Relaxed structures: Ir3Ag on amorphous Al2O3

The learned potential PET-MAD made the oxide and the electrode by melting and quenching. DFT then relaxed the atoms toward forces of 0.1 eV/Å.

A periodic stack of oxide and electrode (Ag20Al58Ir61O87), relaxed in r2SCAN:
226
Lattice="10.5 0 0 0 10.5 0 0 0 28.4965" pbc="T T T"
O 8.554 1.994 0.074
O 0.408 6.319 0.346
O 8.673 5.37 0.376
Al 1.226 2.599 0.459
O 6.038 6.317 0.503
O 8.468 7.944 0.52
O 3.971 9.848 0.457
Al 8.042 9.765 0.508
O 3.006 2.177 0.709
Al 4.329 0.967 0.75
O 10.273 3.56 1.034
O 1.443 9.059 1.037
Al 4.728 5.365 1.22
O 0.597 1.078 1.404
Al 7.039 7.412 1.395
O 3.103 5.954 1.493
O 6.559 9.037 1.565
Al 10.032 5.226 1.665
Al 8.848 1.986 1.87
O 8.213 0.289 1.98
O 5.495 1.077 2.059
O 7.475 3.091 2.425
O 5.375 4.601 2.621
Al 1.676 9.124 2.763
Al 6.561 10.26 2.808
O 0.712 5.838 2.883
O 6.986 6.641 2.973
Al 7.251 4.77 3.136
Al 2.396 6.11 3.068
Al 0.658 0.926 3.195
Al 6.088 2.278 3.226
O 9.004 5.138 3.266
O 2.369 0.131 3.415
O 9.88 2.157 3.365
O 0.079 9.677 3.462
O 2.399 7.778 3.705
O 2.91 4.817 4.087
O 5.706 9.097 4.111
O 6.871 0.94 4.181
O 4.704 2.662 4.222
Al 6.201 7.386 4.347
Al 4.707 4.481 4.357
Al 10.236 5.774 4.393
O 6.648 4.241 4.734
O 4.925 6.261 4.846
O 1.098 1.606 5.026
Al 10.232 2.718 5.023
Al 10.278 9.123 5.107
Al 2.312 0.382 5.2
O 0.088 7.35 5.17
O 0.469 4.359 5.293
Al 2.134 7.852 5.547
O 7.247 7.486 5.732
Al 5.015 9.683 5.677
O 3.944 0.628 5.844
Al 7.565 0.932 5.804
O 8.724 2.357 5.849
Al 2.244 4.585 5.773
O 1.421 9.456 5.812
O 8.89 9.937 5.84
Al 4.643 2.302 5.965
O 3.893 8.382 6.12
Al 7.456 3.608 6.203
O 3.785 3.825 6.223
O 2.524 6.283 6.321
O 6.326 2.231 6.527
Al 4.294 6.665 6.472
O 6.5 10.06 6.618
Al 7.821 8.838 6.743
O 8.18 4.982 6.886
Al 7.356 6.412 7.313
O 5.595 6.34 7.542
O 8.236 7.767 8.012
Ag 5.895 0.023 8.893
Ir 1.013 3.376 9.189
Ag 9.834 6.316 9.212
Ir 6.194 3.253 9.373
Ir 5.006 5.703 9.454
Ir 3.573 3.636 9.605
Ir 2.42 1.318 9.797
Ir 9.039 3.555 9.816
Ir 10.318 1.272 9.898
Ir 7.622 1.442 10.613
Ir 7.293 5.376 10.599
Ir 3.931 9.534 10.618
Ir 1.568 5.206 10.772
Ir 4.841 1.542 10.883
Ir 1.246 9.833 10.915
Ir 5.584 7.364 11.279
Ir 9.118 9.97 11.328
Ir 2.965 7.336 11.409
Ir 0.404 7.481 11.599
Ir 8.182 7.578 11.626
Ir 6.495 9.796 11.562
Ir 4.04 5.051 11.695
Ir 9.609 5.274 11.772
Ir 2.539 2.91 11.931
Ir 6.147 3.517 11.875
Ir 8.887 2.894 12.329
Ir 0.36 1.404 12.422
Ir 2.897 0.451 12.524
Ir 4.418 8.856 13.154
Ir 0.122 9.445 13.363
Ir 5.355 0.825 13.503
Ag 6.896 5.783 13.509
Ag 1.458 4.949 13.578
Ag 8.243 0.475 13.735
Ir 1.925 7.708 13.701
Ir 9.604 7.077 13.833
Ir 4.418 3.32 13.861
Ag 7.121 8.482 14.047
Ir 7.073 2.97 14.143
Ag 4.324 6.261 14.101
Ir 9.271 4.529 14.253
Ir 2.006 2.287 14.41
Ag 2.219 10.084 15.028
Ag 10.211 1.001 15.554
Ir 5.15 9.639 15.598
Ir 9.639 8.816 15.737
Ir 4.192 1.557 15.8
Ir 6.705 1.239 15.936
Ir 5.686 4.376 15.91
Ag 2.899 4.684 15.867
Ir 0.3 3.66 16.028
Ir 8.467 6.231 16.077
Ag 0.765 6.472 16.17
Ir 6.06 7.03 16.213
Ag 3.232 7.602 16.208
Ir 8.15 3.503 16.451
Ir 7.385 9.328 16.811
Ir 2.03 1.983 17.111
Ir 1.126 9.113 17.349
Ir 3.397 10.154 17.559
Ir 4.098 3.233 17.851
Ir 4.632 5.777 17.946
Ir 7.727 1.487 18.141
Ir 9.662 5.031 18.137
Ir 9.286 7.692 18.054
Ir 5.17 8.468 18.102
Ir 10.162 2.422 18.215
Ir 9.515 10.262 18.151
Ir 1.632 4.213 18.317
Ir 6.453 3.985 18.356
Ir 7.134 6.431 18.474
Ag 2.078 6.853 18.826
Ir 1.342 0.509 19.084
Ag 5.219 0.939 19.13
Ag 7.33 9.316 19.595
Ir 8.508 3.606 19.781
Ag 3.198 9.116 20.073
Ag 2.905 2.423 20.189
Ag 0.216 8.786 20.266
Ag 9.696 1.298 20.729
O 1.785 5.597 21.019
O 9.547 7.104 21.308
O 5.431 1.271 21.447
O 4.606 4.162 21.474
Ag 1.611 0.276 21.795
O 7.214 3.639 21.755
Al 6.108 5.003 21.906
Al 3.203 5.152 21.909
Al 0.376 6.136 21.921
O 6.509 6.718 21.896
O 7.503 9.214 22.01
Al 6.382 0.02 22.233
Al 8.991 3.532 22.235
Al 8.138 7.583 22.192
Al 5.665 2.622 22.575
O 10.166 4.752 22.828
O 3.819 6.637 22.767
Al 5.219 7.71 22.821
O 4.967 9.498 22.916
O 0.987 7.092 23.299
O 6.909 1.292 23.393
O 2.62 4.517 23.502
O 5.835 4.328 23.645
Al 4.032 0.122 23.941
O 4.245 1.985 23.864
O 8.616 7.152 23.895
O 8.915 3.118 24.003
O 2.329 0.007 24.189
Al 2.366 6.276 24.235
O 5.947 7.258 24.355
Al 2.768 3.054 24.461
Al 10.358 4.209 24.612
Al 7.963 1.827 24.671
Al 10.257 7.152 24.708
O 1.042 2.795 24.829
Al 5.478 5.576 24.779
O 2.696 7.914 25.124
O 0.721 5.679 25.236
O -0.001 8.908 25.203
Al 7.528 7.277 25.341
Al 1.709 9.352 25.338
O 4.888 0.083 25.545
O 9.272 0.912 25.533
O 3.875 5.75 25.467
O 7.554 9.065 25.748
Al 4.979 1.825 25.839
O 6.735 2.058 25.907
Al 0.014 2.1 26.109
O 3.577 2.903 26.054
O 6.68 5.778 26.106
Al 9.185 9.71 26.113
Al 3.848 7.294 26.294
O 9.108 7.03 26.35
O 9.693 3.628 26.475
Al 6.025 9.603 26.551
O 5.159 8.181 26.893
O 1.797 9.706 27.097
O 0.84 1.576 27.525
Al 6.93 1.895 27.733
Al 6.277 5.156 27.666
O 2.834 7.184 27.743
O 6.893 0.043 27.809
O 5.048 1.874 27.798
Al 3.574 3.215 27.809
O 7.106 3.691 27.844
O 9.555 9.883 27.861
Al 9.397 6.805 28.045
Al 8.898 3.717 28.08
O 2.005 4.11 28.107
O 4.622 4.583 28.144
Al 2.756 8.864 28.334
Al 0.657 10.453 28.407
Al 2.032 5.817 28.483

A periodic stack of oxide and electrode (Ag20Al58Ir61O87), relaxed in r2SCAN:
226
Lattice="10.5 0 0 0 10.5 0 0 0 28.0182" pbc="T T T"
O 9.568 0.448 0.192
O 2.234 1.523 0.385
O 6.931 2.109 0.38
O 6.665 7.2 0.605
O 1.974 9.528 0.719
Al 7.96 0.752 0.923
Al 1.931 7.614 0.936
Al 0.075 9.619 0.947
O 0.039 2.901 1.12
O 4.905 3.255 1.155
Al 6.701 3.836 1.154
O 3.84 7.616 1.167
Al 1.198 4.42 1.417
Al 2.135 0.528 1.788
O 0.267 8.005 1.767
O 1.895 6.098 1.944
O 10.143 5.03 2.177
O 6.228 5.271 2.308
Al 9.456 3.423 2.377
Al 6.972 6.859 2.372
O 0.56 0.177 2.507
O 7.725 3.458 2.549
O 8.255 0.425 2.589
Al 3.882 2.976 2.563
O 2.374 3.819 2.614
Al 10.345 6.653 2.821
O 3.411 1.21 2.921
Al 4.162 7.692 2.895
O 8.556 6.971 3.216
O 5.892 8.054 3.17
Al 9.684 0.691 3.514
Al 2.298 5.328 3.668
O 9.801 2.47 3.845
Al 6.529 4.216 3.842
O 3.433 9.046 3.819
O 4.803 3.508 4.002
O 3.809 6.307 3.968
O 0.911 6.342 4.248
Al 3.969 0.227 4.265
O 5.726 0.113 4.647
Al 6.151 8.885 4.746
O 6.586 5.831 4.823
O 7.212 2.982 5.038
Al 8.294 6.559 5.022
O 2.277 4.152 5.089
O 9.049 4.975 5.091
O 9.605 10.479 5.147
Al 8.964 3.297 5.21
Al 4.951 6.22 5.388
O 7.617 8.372 5.463
Al 6.402 1.543 5.67
Al 3.855 3.525 5.745
Al 3.176 8.683 5.666
O 4.884 8.004 5.771
O 3.185 10.464 5.859
Al 0.76 6.549 6.021
O 9.691 7.348 5.995
Al 9.167 8.998 6.107
O 4.788 2.023 6.207
O 1.997 7.732 6.397
O 10.101 2.568 6.466
Al 1.195 3.62 6.451
O 4.521 4.966 6.471
Al 9.346 0.927 6.747
O 7.613 1.032 6.77
O 2.542 2.622 6.989
O 0.759 5.163 7.079
Al 3.526 1.149 7.227
O 9.721 9.896 7.535
Ag 5.954 7.862 8.101
Ag 8.348 5.698 8.437
Ag 5.507 5.096 8.492
Ag 5.657 0.171 8.716
Ag 1.548 8.151 8.878
Ag 9.823 2.986 9.043
Ag 6.996 2.83 9.282
Ag 2.929 0.013 9.443
Ag 0.754 5.426 9.512
Ag 2.246 2.819 9.608
Ir 9.893 9.64 9.637
Ag 3.448 6.437 9.863
Ir 7.511 8.863 10.102
Ir 6.668 6.53 10.584
Ir 4.95 8.652 10.582
Ir 4.685 1.905 10.746
Ir 9.242 7.135 10.738
Ir 8.897 1.282 11.022
Ir 8.696 4.617 10.978
Ir 5.126 4.379 11.188
Ir 6.565 0.279 11.39
Ir 0.858 0.432 11.351
Ir 0.315 3.021 11.69
Ag 1.525 8.074 11.695
Ir 2.546 4.634 11.772
Ir 7.011 2.77 12.046
Ir 9.343 9.379 12.096
Ir 3.534 10.163 12.121
Ir 0.224 5.608 12.288
Ir 2.649 2.053 12.399
Ir 4.649 6.692 12.396
Ir 6.898 5.334 12.876
Ir 5.687 9.042 13.073
Ir 5.093 1.487 13.272
Ir 8.725 7.25 13.321
Ir 9.934 1.328 13.508
Ir 9.053 3.859 13.56
Ir 4.186 3.975 13.673
Ir 7.656 0.014 13.794
Ir 1.634 10.435 13.851
Ir 2.473 6.137 14.018
Ir 1.359 3.756 14.07
Ir 3.373 8.483 14.105
Ir 6.67 3.195 14.572
Ir 9.869 9.355 14.71
Ir 10.392 5.944 14.795
Ir 5.207 6.097 14.871
Ir 3.052 1.92 15.047
Ir 7.074 8.283 15.085
Ir 7.807 5.665 15.299
Ag 5.56 0.363 15.633
Ir 8.402 1.531 15.713
Ir 1.353 7.838 15.78
Ir 0.556 1.093 15.937
Ir 10.025 3.637 16.037
Ir 4.737 3.857 16.212
Ir 2.812 10.004 16.171
Ir 4.785 8.18 16.416
Ir 2.117 3.82 16.596
Ir 9.283 7.552 16.619
Ir 3.318 6.066 16.793
Ir 7.12 3.32 17.144
Ir 0.69 5.778 17.3
Ir 9.269 10.047 17.251
Ir 6.155 5.857 17.357
Ir 2.874 1.649 17.607
Ir 7.042 8.727 17.612
Ir 8.656 5.173 17.799
Ir 7.126 0.725 17.931
Ir 9.394 2.125 18.009
Ir 2.628 8.294 18.011
Ir 5.15 2.241 18.227
Ir 4.618 10.206 18.173
Ag 0.941 0.132 18.751
Ag 4.292 4.674 19.101
Ag 10.463 7.967 19.07
Ag 1.354 3.416 19.164
Ir 7.708 6.945 19.275
Ag 4.903 7.485 19.325
Ag 2.088 6.215 19.73
Ag 9.877 5.345 20.201
Al 3.575 10.302 20.414
O 7.6 8.321 20.966
O 4.328 1.391 21.085
O 2 9.982 21.056
O 7.334 0.735 21.173
O 1.805 2.497 21.265
O 9.781 0.567 21.474
O 9.504 3.414 21.572
O 4.786 9.554 21.628
Al 8.451 9.729 21.613
Al 8.629 1.889 21.701
Al 5.713 0.59 21.835
Al 7.26 6.774 21.82
Al 3.417 2.611 21.9
O 3.956 4.306 21.91
Al 0.608 10.047 22.04
O 5.388 6.853 22.121
Al 0.613 3.231 22.254
O 9.964 8.691 22.274
O 7.017 4.905 22.436
Al 5.287 5.16 22.594
Al 4.565 8.268 22.766
O 1.414 4.566 23.088
O 8.117 2.25 23.387
O 8.021 9.873 23.364
O 5.817 1.165 23.462
O 7.853 7.19 23.492
Al 8.034 4.021 23.615
O 3.539 2.6 23.736
Al 3.049 4.347 23.834
O 3.068 8.337 23.759
O 0.917 10.283 23.816
O 0.394 2.462 23.873
Al 9.123 8.437 23.882
Al 7.511 0.801 24.347
O 4.662 5.106 24.269
O 5.446 8.582 24.276
O 9.426 4.749 24.436
Al 1.558 8.815 24.551
Al 0.524 4.054 24.735
Al 4.779 1.702 24.816
O 0.133 7.82 24.838
Al 0.219 1.063 24.877
Al 6.846 7.716 24.863
O 7.191 4.09 25.231
Al 3.995 9.073 25.277
O 3.824 0.357 25.44
O 9.106 0.566 25.426
O 2.124 4.707 25.359
O 8.163 8.586 25.628
O 6.383 0.772 25.765
Al 5.563 4.759 25.804
O 6.451 6.456 26.05
O 2.351 9.111 26.099
O 4.915 3.033 26.208
Al 8.752 4.39 26.181
O 1.249 1.229 26.279
O 10.245 3.423 26.382
Al 0.013 7.313 26.556
O 9.231 6.115 26.801
O 4.98 8.647 26.773
Al 8.821 9.887 26.781
Al 2.563 5.322 26.927
Al 2.671 0.295 26.981
Al 5.833 10.191 27.038
O 4.298 5.717 27.068
O 1.557 6.78 27.346
Al 7.604 6.366 27.396
O 10.075 8.753 27.412
Al 0.86 2.502 27.575
Al 5.221 2.197 27.769
O 7.473 4.636 27.766
Al 4.973 7.219 27.821
O 4.546 0.582 27.865
O 1.881 4.064 27.878
O 7.331 9.934 27.891

A periodic stack of oxide and electrode (Ag20Al58Ir61O87), relaxed in r2SCAN:
226
Lattice="10.5 0 0 0 10.5 0 0 0 28.4585" pbc="T T T"
O 8.518 8.325 0.155
O 0.784 0.542 0.345
O 6.22 10.472 0.41
O 8.437 1.789 0.539
O 5.904 7.336 0.486
Al 6.646 5.775 0.646
Al 6.823 8.797 0.709
Al 9.621 7.095 0.806
Al 9.96 1.286 1.209
Al 2.273 1.287 1.339
Al 3.613 5.888 1.305
O 5.169 4.893 1.397
Al 2.166 8.62 1.506
O 8.184 6.244 1.624
Al 7.26 0.81 1.782
O 0.647 7.579 1.754
O 3.283 2.618 2.059
O 3.401 7.494 2.247
O 6.184 2.079 2.292
Al 4.965 3.271 2.34
O 2.333 5.09 2.337
O 2.473 10.223 2.279
O 0.755 1.956 2.373
O 7.103 9.461 2.395
O 9.041 0.669 2.631
Al 1.225 6.316 2.977
O 10.186 5.558 3.331
Al 8.44 5.885 3.276
Al 2.558 3.492 3.463
Al 10.313 1.175 3.726
O 4.291 4.025 3.857
Al 2.497 0.09 4.017
O 8.063 4.301 3.951
Al 7.021 8.77 3.985
Al 3.765 7.622 4.088
O 8.229 7.372 4.22
O 1.886 7.224 4.335
O 5.618 7.721 4.261
O 2.823 1.758 4.481
Al 10.04 4.239 4.537
O 0.773 10.391 4.533
O 1.373 4.171 4.705
O 3.531 9.346 4.691
O 9.937 2.46 4.81
O 7.061 10.008 5.31
Al 4.519 4.651 5.468
O 3.999 6.372 5.481
O 5.544 2.225 5.615
Al 7.597 4.163 5.681
Al 3.858 1.983 5.943
O 6.164 5.171 5.931
O 9.122 5.226 5.933
Al 8.799 7.001 5.906
Al 5.664 6.991 5.972
O 10.237 7.981 6.045
Al 1.421 7.236 6.053
Al 6.822 1.205 6.16
Al 0.365 9.665 6.155
O 8.011 2.571 6.427
O 3.4 3.66 6.445
Al 1.695 4.203 6.521
Al 3.608 9.47 6.507
Al 9.758 2.087 6.587
O 7.32 7.581 6.673
O 1.935 8.855 6.701
O 9.898 0.384 6.854
O 5.031 8.502 6.87
O 3.585 0.615 6.951
O 1.439 5.838 6.999
Al 6.672 9.223 7.005
O 0.537 3.087 7.198
O 6.705 0.303 7.658
Ag 4.688 6.36 9.032
Ag 0.141 6.932 9.026
Ag 1.411 2.069 9.183
Ag 7.596 5.865 9.207
Ag 1.874 9.431 9.194
Ag 7.167 1.629 9.377
Ag 9.984 4.172 9.352
Ag 4.156 0.808 9.496
Ag 9.729 0.202 9.555
Ag 5.256 3.853 9.865
Ag 2.341 5.17 10.173
Ir 6.16 8.001 10.658
Ir 8.747 8.268 10.782
Ir 7.861 3.598 10.979
Ir 3.465 7.903 10.977
Ir 3.095 2.731 11.226
Ir 1.779 0.541 11.439
Ir 0.841 8.243 11.413
Ir 10.157 2.301 11.539
Ir 10.257 5.859 11.526
Ir 7.244 10.209 11.465
Ir 5.593 1.881 11.787
Ir 7.538 6.085 11.908
Ir 4.749 9.858 11.869
Ir 4.867 5.917 11.979
Ir 9.858 10.235 12.286
Ir 1.243 3.964 12.696
Ir 2.183 6.442 12.71
Ir 8.037 1.784 12.92
Ir 6.441 3.963 13.137
Ir 2.55 9.173 13.069
Ir 9.093 4.3 13.168
Ir 9.3 7.736 13.229
Ir 3.523 1.255 13.338
Ir 6.043 7.847 13.3
Ir 3.765 3.929 13.404
Ir 0.879 1.372 13.762
Ir 7.774 9.849 13.932
Ir 4.244 6.367 14.47
Ir 5.034 9.85 14.52
Ir 7.428 6.034 14.551
Ir 5.911 1.775 14.652
Ir 0.088 9.476 14.813
Ir 1.995 5.016 14.991
Ir 10.489 3.447 15.137
Ir 10.119 6.071 15.058
Ir 1.995 7.623 15.067
Ir 9.083 1.262 15.316
Ir 2.516 10.296 15.37
Ir 7.836 3.577 15.455
Ir 5.367 4.21 15.555
Ir 3.465 2.387 15.699
Ir 8.564 8.124 15.781
Ir 5.951 7.789 15.922
Ir 6.947 10.347 16.364
Ir 0.992 1.492 16.466
Ir 8.169 5.768 16.982
Ir 3.606 7.206 16.996
Ir 5.731 2.176 17.24
Ir 3.369 4.631 17.163
Ir 1.154 6.143 17.247
Ir 1.286 8.775 17.234
Ag 4.394 9.867 17.228
Ir 9.523 10.127 17.27
Ir 9.438 2.875 17.451
Ir 5.673 5.688 17.713
Ir 1.3 3.607 18.015
Ir 9.559 7.605 18.119
Ag 3.116 1.562 18.373
Ir 7.805 1.295 18.467
Ir 7.43 3.856 18.667
Ir 9.844 5.059 18.78
Ir 7.688 9.163 18.831
Ag 5.289 8.068 19.116
Ag 0.439 1.108 19.181
Ir 7.606 6.428 19.381
Ag 2.735 9.469 19.365
Ag 5.442 0.433 19.493
Ag 4.752 3.526 19.451
Ag 3.501 6.012 19.555
Ag 1.048 7.204 19.86
Al 8.544 9.686 21.04
Al 8.272 1.944 21.231
O 9.668 0.621 21.262
O 10.422 8.774 21.353
O 7.013 5.996 21.471
O 3.044 6.573 21.731
O 7.33 0.422 21.816
O 7 3.236 21.801
O 2.579 9.785 21.763
O 4.759 1.182 21.926
O 1.454 1.586 21.936
O 3.917 3.789 21.95
O 9.409 3.21 21.977
O 5.229 8.671 22.007
Al 0.653 10.308 21.953
Al 8.213 4.705 22.088
O 9.655 5.902 22.11
Al 3.432 8.245 22.161
Al 3.048 0.957 22.283
Al 5.364 2.888 22.312
Al 6.59 7.477 22.277
Al 9.712 7.613 22.424
O 8.102 8.407 22.39
Al 5.84 10.336 22.47
Al 0.492 2.898 22.686
Al 2.918 5.046 22.653
O 1.229 4.513 23.059
O 0.738 9.953 23.708
Al 10.287 5.527 23.836
O 0.166 7.314 23.924
O 3.119 8.008 23.883
O 3.043 1.089 24.048
O 8.331 5.102 23.957
O 6.079 7.089 23.978
O 5.419 2.726 24.086
O 5.54 10.337 24.19
O 3.757 5.296 24.268
O 0.408 2.281 24.368
Al 4.372 6.937 24.653
Al 1.442 8.375 24.69
Al 1.443 0.695 24.781
Al 4.589 1.323 24.927
Al 7.181 6.008 24.959
Al 4.782 4.043 25.116
O 0.046 4.988 25.602
Al 5.61 9.409 25.738
O 5.9 5.169 25.756
O 2.022 9.701 25.796
O 3.857 2.796 25.951
Al 0.249 3.109 25.961
O 1.851 7.058 26.049
O 4.517 7.969 26.131
O 8.348 6.668 26.176
O 4.795 0.318 26.425
O 7.149 9.134 26.37
O 1.241 1.458 26.467
O 10.165 9.183 26.728
O 9.171 3.303 26.789
Al 8.629 8.409 26.782
Al 9.09 5.178 26.917
Al 1.342 5.649 27.039
Al 2.626 2.437 27.088
Al 3.053 7.771 27.137
O 1.58 3.854 27.159
Al 1.076 10.05 27.278
O 6.137 2.465 27.607
Al 7.744 2.959 27.835
Al 5.186 1.086 27.941
O 10.303 5.991 28.03
O 7.663 4.751 28.077
O 2.897 6.24 28.168
O 3.377 1.435 28.345
O 2.314 8.939 28.257

A periodic stack of oxide and electrode (Ag20Al58Ir61O87), relaxed in r2SCAN:
226
Lattice="10.5 0 0 0 10.5 0 0 0 27.9946" pbc="T T T"
O 8.334 0.084 0.249
O 8.104 2.685 0.445
Al 5.008 4.812 0.545
Al 7.776 6.726 0.655
O 5.394 3.056 0.794
O 6.028 6.164 0.823
O 3.281 5.038 0.986
O 3.903 8.144 1.064
O 4.664 0.366 1.156
O 0.821 6.069 1.338
Al 2.309 7.229 1.279
Al 3.044 9.842 1.295
Al 0.822 1.827 1.383
Al 6.976 2.856 1.747
O 7.064 8.216 1.654
Al 8.559 0.403 1.942
O 1.689 3.234 1.873
O 1.625 8.794 1.939
O 2.193 0.816 1.966
Al 5.398 7.616 2.033
O 8.615 6.434 2.249
O 9.926 1.483 2.402
O 7.003 1.143 2.451
O 9.341 9.417 2.485
Al 2.272 4.812 2.561
Al 5.445 0.361 2.807
Al 10.232 5.991 2.769
O 6.858 4.076 2.932
O 2.783 6.537 2.93
Al 8.297 8.068 2.929
Al 2.761 2.178 3.12
O 5.222 9.133 3.15
Al 0.45 8.956 3.256
O 3.45 3.828 3.532
O 4.287 1.362 3.704
O 0.749 4.92 3.731
O 5.369 6.547 3.654
O 10.133 7.453 3.837
Al 10.381 1.194 4.089
Al 6.652 5.239 4.208
O 1.447 1.966 4.327
Al 3.562 6.945 4.491
O 7.672 8.29 4.58
O 0.416 10.076 4.568
O 8.821 0.881 4.823
Al 5.986 8.837 4.754
O 6.056 0.099 5.08
O 8.084 5.764 5.074
O 2.163 8.066 5.072
Al 4.011 4.112 5.193
Al 9.079 7.137 5.389
Al 4.568 1.207 5.503
Al 1.147 4.945 5.471
O 2.94 5.496 5.511
O 5.728 4.397 5.587
O 4.597 8.145 5.633
Al 7.444 1.075 5.989
O 3.483 2.663 5.99
O 3.13 0.282 6.062
Al 1.853 1.855 6.083
Al 9.686 10.247 6.104
O 0.183 6.211 6.206
Al 3.185 9.059 6.214
O 0.834 3.478 6.372
Al 0.967 7.768 6.399
O 9.851 8.483 6.372
O 8.206 2.793 6.475
O 5.876 1.899 6.623
O 0.266 1.123 6.712
Al 6.644 3.543 7.018
O 8.209 10.443 7.076
Al 9.891 2.706 7.214
O 2.119 8.488 7.51
Ir 4.971 1.387 8.476
Ag 4.375 5.45 8.617
Ag 9.903 6.033 8.819
Ag 7.967 9.209 8.912
Ir 8.937 3.431 9.446
Ir 2.425 9.299 9.371
Ir 5.144 9.373 9.357
Ir 6.203 3.535 9.575
Ir 1.008 3.902 9.561
Ir 1.382 1.378 9.664
Ir 3.437 3.059 9.697
Ir 8.907 0.951 10.326
Ir 0.102 9.712 10.32
Ir 6.372 0.89 10.472
Ir 3.669 0.643 10.615
Ir 3.965 7.421 10.589
Ir 7.862 5.336 10.717
Ir 1.234 7.374 10.731
Ir 6.585 7.582 10.717
Ir 2.653 5.15 11.018
Ir 9.154 7.499 11.046
Ir 5.335 5.417 11.341
Ir 10.316 2.763 11.476
Ir 7.672 2.818 11.707
Ir 4.977 2.834 11.829
Ir 0.113 5.301 11.861
Ir 5.186 9.416 12
Ir 7.788 9.475 11.996
Ir 2.657 9.028 12.103
Ir 1.296 0.747 12.21
Ir 0.077 8.92 12.745
Ir 1.992 3.18 12.812
Ir 9.226 0.865 12.989
Ir 6.324 0.967 13.117
Ir 3.675 1.038 13.223
Ir 2.124 6.743 13.2
Ir 3.833 4.79 13.367
Ag 8.179 4.901 13.407
Ag 5.333 7.135 13.557
Ag 8.177 7.526 13.848
Ir 10.226 3.194 14.024
Ir 5.192 2.904 14.459
Ag 10.456 6.148 14.645
Ir 2.139 9.097 14.621
Ir 4.892 9.656 14.61
Ir 7.812 2.383 14.656
Ir 1.563 1.248 14.783
Ir 7.569 10.042 14.835
Ir 10.167 9.938 15.135
Ag 6.33 5.243 15.307
Ir 3.289 6.164 15.534
Ag 1.65 3.95 15.715
Ir 3.889 1.264 15.982
Ir 9.927 1.82 16.203
Ir 6.432 7.961 16.159
Ag 9.045 4.521 16.308
Ir 9.023 7.885 16.478
Ir 1.187 7.635 16.611
Ir 3.755 8.541 16.575
Ir 6.229 2.224 16.695
Ir 4.266 3.947 16.689
Ir 1.731 10.277 16.939
Ir 5.894 10.275 16.947
Ir 8.532 10.449 17.252
Ir 4.881 6.284 17.566
Ir 7.463 6.264 17.682
Ag 2.313 2.453 17.993
Ir 8.386 2.463 18.141
Ag 2.168 5.513 18.088
Ir 6.445 4.05 18.28
Ir 10.008 6.452 18.345
Ir 10.388 9.024 18.361
Ir 0.005 1.029 18.637
Ag 0.083 3.828 18.662
Ag 3.852 0.348 18.794
Ag 2.476 8.169 19.053
Ag 5.218 8.554 19.128
Ag 7.855 8.602 19.293
Ag 6.714 0.702 19.477
Ag 4.051 4.147 19.533
Ag 6.162 6.138 20.138
O 9.791 6.062 20.423
Al 10.188 7.802 20.704
O 0.289 0.64 20.9
O 3.14 0.375 21.098
O 1.359 8.261 21.416
Al 1.582 10.088 21.403
O 7.953 1.664 21.523
Al 9.371 4.841 21.594
Al 9.659 1.622 21.768
O 10.331 3.321 21.815
O 8.981 8.383 21.81
O 5.173 2.833 21.923
O 7.634 4.427 21.85
Al 3.793 1.669 22.031
Al 6.92 2.837 22.244
O 1.092 5.705 22.341
O 6.392 7.169 22.252
O 2.806 3.123 22.386
Al 1.31 3.975 22.584
Al 2.227 7.069 22.628
O 3.629 5.767 22.741
O 3.721 8.213 22.832
Al 4.318 4.127 22.949
Al 7.622 8.428 22.871
O 9.201 5.643 23.198
Al 7.421 5.819 23.154
O 1.728 10.264 23.219
Al 4.909 6.9 23.295
O 9.666 0.981 23.523
O 7.109 9.916 23.5
O 4.254 0.798 23.576
O 5.872 5.023 23.576
Al 3.397 9.735 23.629
O 6.826 2.129 23.999
Al 0.202 5.904 24.14
Al 7.968 0.733 24.155
O 0.901 4.204 24.272
O 1.4 7.296 24.318
O 7.627 7.314 24.313
Al 0.592 0.405 24.403
O 4.451 3.429 24.638
Al 5.185 1.831 24.715
O 5.074 6.777 25.116
O 3.35 9.129 25.285
O 1.252 1.77 25.355
Al 5.314 4.947 25.389
Al 0.502 3.356 25.72
O 10.002 5.817 25.782
Al 6.697 7.305 25.823
Al 1.751 8.296 25.799
O 0.822 9.847 25.814
O 8.255 0.463 25.9
O 9.28 3.143 26.121
O 6.976 5.298 26.061
O 5 1.044 26.336
Al 8.628 4.809 26.446
O 5.992 9.046 26.442
Al 4.41 9.788 26.53
Al 1.65 0.806 26.84
O 4.371 4.618 26.872
O 1.196 4.36 27.041
Al 7.645 9.577 27.002
O 7.927 7.792 27.119
Al 8.883 1.639 27.272
O 1.57 7.294 27.275
O 2.9 2.249 27.518
Al 0.308 5.947 27.495
O 2.879 10.141 27.501
Al 2.797 4.019 27.579
O 0.232 1.403 27.774
Al 4.529 1.707 27.984
O 9.04 5.548 27.982
